Relaxed point defects in Ti6GaC (R-3)

Each is one defect in a periodic cell, named by the atoms that it adds and removes. Nearby atoms may have rearranged, and its site needn't be the most stable one. Unless it was free, the lattice is the bulk crystal's, which may come from another functional.

One interstitial Br atom (BrC8Ga8Ti48, net moment 4.2 μB), relaxed in r2SCAN with the lattice free:
65
Lattice="7.9028 -4.5008 -4.749 -7.8967 -4.5067 -4.7329 0.0084 9.0437 -4.7756" pbc="T T T"
Ti 0.489 -1.538 -11.886
Ti -1.624 0.589 -11.852
Ti 1.279 1.286 -11.864
Ga -3.913 2.291 -11.867
C 0.011 0.083 -10.705
Ga 3.044 -1.962 -10.111
Ti 0.988 -3.317 -9.592
Ti 0.284 -6.13 -9.471
Ga -3.916 -2.228 -9.483
Ti -1.262 -1.079 -9.503
Ti 4.367 0.494 -9.473
Ti -3.522 0.627 -9.537
Ti -0.419 1.78 -9.549
Ti 2.399 2.768 -9.509
Ti -5.572 2.867 -9.529
Ti 5.369 3.346 -9.462
Ti -2.626 3.488 -9.464
Ga -7.867 4.543 -9.496
Ga 0.028 4.528 -9.506
Ti 1.545 -0.097 -9.357
Ti -1.744 -3.892 -9.344
C -3.942 2.301 -8.391
C 4.066 2.204 -8.327
C -0.047 -4.471 -8.242
Ti -5.329 1.077 -7.382
Ti -4.293 4.112 -7.345
Ti 1.67 -4.942 -7.16
Ti 2.357 -1.809 -7.211
Ti -2.763 -1.037 -7.165
Ti 3.701 3.927 -7.202
Ti -1.331 -5.623 -7.105
Ti -0.422 -2.761 -7.095
Ti -5.678 -1.72 -7.119
Ga 0.065 -0.006 -7.142
Ti 2.821 1.083 -7.08
Ti 5.732 1.741 -7.134
Ti -2.408 1.837 -7.063
Ti 0.461 2.776 -7.128
Ti -1.609 4.979 -7.081
Ti 1.408 5.658 -7.127
Ga -3.912 6.796 -7.126
Ti -3.633 -3.877 -7.018
Ti 4.353 -4.074 -6.837
Ti 5.36 -1.032 -6.797
C 0.111 4.516 -6.011
C 3.922 -2.245 -5.861
C -4.012 -2.137 -5.898
Ti -1.38 0.068 -4.938
Ti 1.809 3.913 -4.922
Ti 2.68 -3.465 -4.751
Ti -5.306 -3.294 -4.773
Ti -4.351 -0.361 -4.846
Ti -0.231 6.169 -4.774
Ti 5.607 -2.818 -4.713
Ti -2.338 -2.726 -4.738
Ti 0.491 -1.78 -4.69
Ti 3.58 -0.583 -4.682
Ti 1.336 1.112 -4.747
Ti -0.885 3.356 -4.704
Br -2.699 1.853 -3.959
C 0.086 -0.065 -3.53
Ti -1.175 -1.277 -2.363
Ti 1.697 -0.529 -2.371
Ga 0.008 4.507 -2.389
Ti -0.465 1.548 -2.344
